Relaxed structures: P-4m2 Si3Ge(112) [diamond structure (110)] on F-43m GaSb(110)

2 cells of Si3Ge(112) on 3 of GaSb(110), with [11-1] along [1-1-2]; the film is strained by −3.3% and −3.5% in the plane and +2.3% along its normal. The learned potential PET-MAD placed the film on the substrate, for up to three pairs of terminations. DFT then relaxed up to 6 Å on each side of the interface, with the rest of the substrate held and the rest of the film rigid, and the same atoms of each slab alone.

The strained slab of P-4m2 Si3Ge(112) [diamond structure (110)] alone (Ge24H8Si72), relaxed in r2SCAN+rVV10:
104
Lattice="4.3202 6.1097 0 -8.6404 6.1097 0 0 0 38.4" pbc="T T F"
Ge 2.589 5.373 7.468
Ge -1.852 8.255 7.466
Si 0.347 2.426 7.661
Si -4.088 5.327 7.67
Si -1.643 1.483 8.349
Si -6.087 4.342 8.359
Si 0.525 4.637 8.384
Si -3.936 7.519 8.378
Si 1.13 1.686 9.783
Si -3.125 4.826 9.784
Si 3.185 4.758 9.824
Si -1.063 7.911 9.825
Ge -3.115 2.471 9.896
Ge -7.501 5.439 9.89
Si -0.939 5.587 9.915
Si -5.325 8.55 9.922
Ge 0.124 2.431 11.84
Ge -4.188 5.496 11.84
Si -2.105 1.705 11.918
Si -6.426 4.767 11.916
Si 0.066 4.786 11.884
Si 2.254 5.507 11.857
Si -4.248 7.842 11.885
Si -2.058 8.576 11.857
Si 3.298 4.806 13.846
Si -1.022 7.86 13.846
Si 1.133 1.707 13.884
Si -3.15 2.461 13.859
Si -3.187 4.762 13.884
Si -7.471 5.516 13.859
Ge -0.981 5.525 13.871
Ge -5.301 8.58 13.871
Si -2.107 1.743 15.829
Si 0.085 2.454 15.842
Si -6.427 4.798 15.829
Si -4.235 5.508 15.842
Si 0.048 4.755 15.867
Ge 2.255 5.518 15.854
Si -4.272 7.809 15.867
Ge -2.066 8.573 15.854
Si 1.128 1.736 17.812
Ge -3.151 2.456 17.837
Si 3.283 4.747 17.85
Si -3.192 4.791 17.812
Ge -7.471 5.511 17.837
Si -1 5.501 17.825
Si -1.037 7.802 17.85
Si -5.321 8.556 17.825
Si -2.122 1.685 19.833
Ge 0.084 2.449 19.82
Si -6.442 4.74 19.833
Si 0.043 4.784 19.795
Ge -4.236 5.503 19.82
Si 2.235 5.494 19.808
Si -4.277 7.839 19.795
Si -2.086 8.549 19.808
Si 1.113 1.678 21.816
Si -3.171 2.432 21.791
Si -3.207 4.733 21.816
Si 3.278 4.777 21.778
Si -7.491 5.487 21.791
Ge -1.001 5.496 21.803
Si -1.042 7.832 21.778
Ge -5.321 8.551 21.803
Si -2.127 1.715 23.761
Si 0.064 2.425 23.774
Si 0.028 4.726 23.799
Si -6.448 4.77 23.761
Si -4.256 5.48 23.774
Ge 2.234 5.489 23.786
Si -4.292 7.781 23.799
Ge -2.086 8.544 23.786
Si 1.125 1.724 25.735
Si -3.196 4.779 25.735
Ge -3.168 2.444 25.76
Si 3.269 4.727 25.778
Ge -7.488 5.499 25.76
Si -1.007 5.484 25.753
Si -1.051 7.782 25.778
Si -5.327 8.539 25.753
Si -2.13 1.678 27.747
Ge 0.087 2.437 27.745
Si -6.45 4.733 27.747
Si 0.04 4.781 27.72
Ge -4.233 5.492 27.745
Si 2.234 5.487 27.724
Si -4.28 7.836 27.72
Si -2.086 8.542 27.724
Si 1.13 1.665 29.731
Si -3.169 2.423 29.701
Si -3.19 4.72 29.731
Si 3.274 4.792 29.698
Si -7.489 5.478 29.701
Ge -0.999 5.514 29.719
Si -1.047 7.846 29.698
Ge -5.32 8.568 29.719
H -2.436 1.869 30.88
H 0.358 2.21 30.885
H -6.756 4.924 30.88
H -0.191 4.978 30.908
H -3.962 5.265 30.885
H 2.524 5.332 30.87
H -4.511 8.032 30.908
H -1.796 8.387 30.87
